Relaxed structures from a DFT study of ZrI4 (C2/c)

They can include metastable forms and reference structures, such as a clean host or a free molecule. Learned potentials proposed many of the starting structures, and made any amorphous part.

A crystal (ZrI4), relaxed in rev-vdW-DF2:
{"group": "P2/c", "cell": {"a": 7.257, "b": 8.468, "c": 7.079, "beta": 108.33}, "sites": [["I", "4g", 0.2354, 0.1128, 0.4931], ["I", "4g", 0.2558, 0.3664, 0.9849], ["Zr", "2e", 0, 0.1578, 0.75]]}

A crystal (ZrI4), relaxed in rev-vdW-DF2:
{"group": "C2/c", "cell": {"a": 13.692, "b": 8.373, "c": 7.116, "beta": 90.48}, "sites": [["I", "8f", 0.1185, 0.3849, 0.4198], ["I", "8f", 0.128, 0.13, 0.9034], ["Zr", "4e", 0, 0.3419, 0.75]]}

A crystal (16 I and 4 Zr atoms), relaxed in rev-vdW-DF2:
20
Lattice="7.4593 -2.1841 0.2185 -2.1125 7.9707 -0.3772 1.7874 -1.2833 30.1249" pbc="T T F"
I 0.806 4.449 8.03
I 1.9 0.493 8.104
Zr 0.779 6.718 9.541
I 5.523 -0.577 10.013
I 5.271 3.664 10.594
I 1.333 4.795 11.933
I 2.27 0.637 12.139
Zr -0.969 6.125 12.896
I 4.432 5.687 14.24
I 5.433 1.725 14.285
I 2.702 -1.183 15.726
I 1.701 2.779 15.681
Zr 8.103 -1.622 17.071
I 4.864 3.866 17.827
I 5.801 -0.291 18.033
I 1.863 0.84 19.372
I 1.611 5.08 19.953
Zr 6.355 -2.214 20.426
I 6.329 0.054 21.936
I 5.235 4.01 21.862
